Relaxed structures from a DFT study of the gas-phase protolysis PtCl2(CO)2 + CH3CH(CH3)OH → Pt(CH3CH(CH3)O)Cl(CO)2 + HCl

They can include metastable forms and fragments. Learned potentials proposed many of the starting structures.

A free molecule (5 C, 1 Cl, 7 H, 3 O and 1 Pt atoms, singlet), relaxed in ωB97X-D3(BJ):
17
pbc="F F F"
Pt -1.596 1.081 0.377
C 0.448 -1.764 -0.031
H 1.124 -2.532 0.379
H 0.317 -1.953 -1.109
H -0.527 -1.87 0.468
C 1.015 -0.364 0.188
H 1.134 -0.192 1.271
C 2.369 -0.182 -0.489
H 2.749 0.838 -0.32
H 2.279 -0.342 -1.575
H 3.103 -0.899 -0.089
O 0.155 0.625 -0.37
C -3.281 1.579 1.103
O -4.274 1.852 1.573
C -1.855 1.769 -1.388
O -1.967 2.154 -2.443
Cl -1.194 0.2 2.454

The reactants' complex (5 C, 2 Cl, 8 H, 3 O and 1 Pt atoms, singlet), relaxed in ωB97X-D3(BJ):
19
pbc="F F F"
Pt -1.268 1.835 0.757
C -2.865 0.812 0.806
O -3.812 0.199 0.87
C -1.231 2.146 -1.134
O -1.212 2.367 -2.239
Cl 0.666 3.072 0.84
Cl -1.207 1.505 3.021
C 1.408 -0.855 0.922
H 0.486 -0.539 1.435
H 1.689 -1.852 1.296
H 2.206 -0.151 1.205
C 1.213 -0.89 -0.589
H 2.147 -1.251 -1.062
C 0.069 -1.797 -1.013
H -0.068 -1.764 -2.104
H -0.87 -1.475 -0.533
H 0.266 -2.839 -0.717
O 0.919 0.414 -1.111
H 1.465 1.065 -0.65

An intermediate (5 C, 2 Cl, 8 H, 3 O and 1 Pt atoms, singlet), relaxed in ωB97X-D3(BJ):
19
pbc="F F F"
Pt 0.152 -1.711 0.608
C 1.424 -2.022 -0.935
O 1.51 -2.602 -1.93
C -1.076 -1.538 2.104
O -1.799 -1.487 2.969
Cl -0.467 -3.882 0.458
Cl 3.11 -0.873 -0.511
C 0.041 1.029 -1.483
H -0.558 0.124 -1.677
H -0.423 1.869 -2.021
H 1.052 0.876 -1.888
C 0.082 1.335 0.005
H 0.678 2.244 0.187
C -1.292 1.498 0.627
H -1.218 1.64 1.716
H -1.925 0.621 0.416
H -1.791 2.38 0.199
O 0.782 0.286 0.744
H 1.719 0.211 0.413
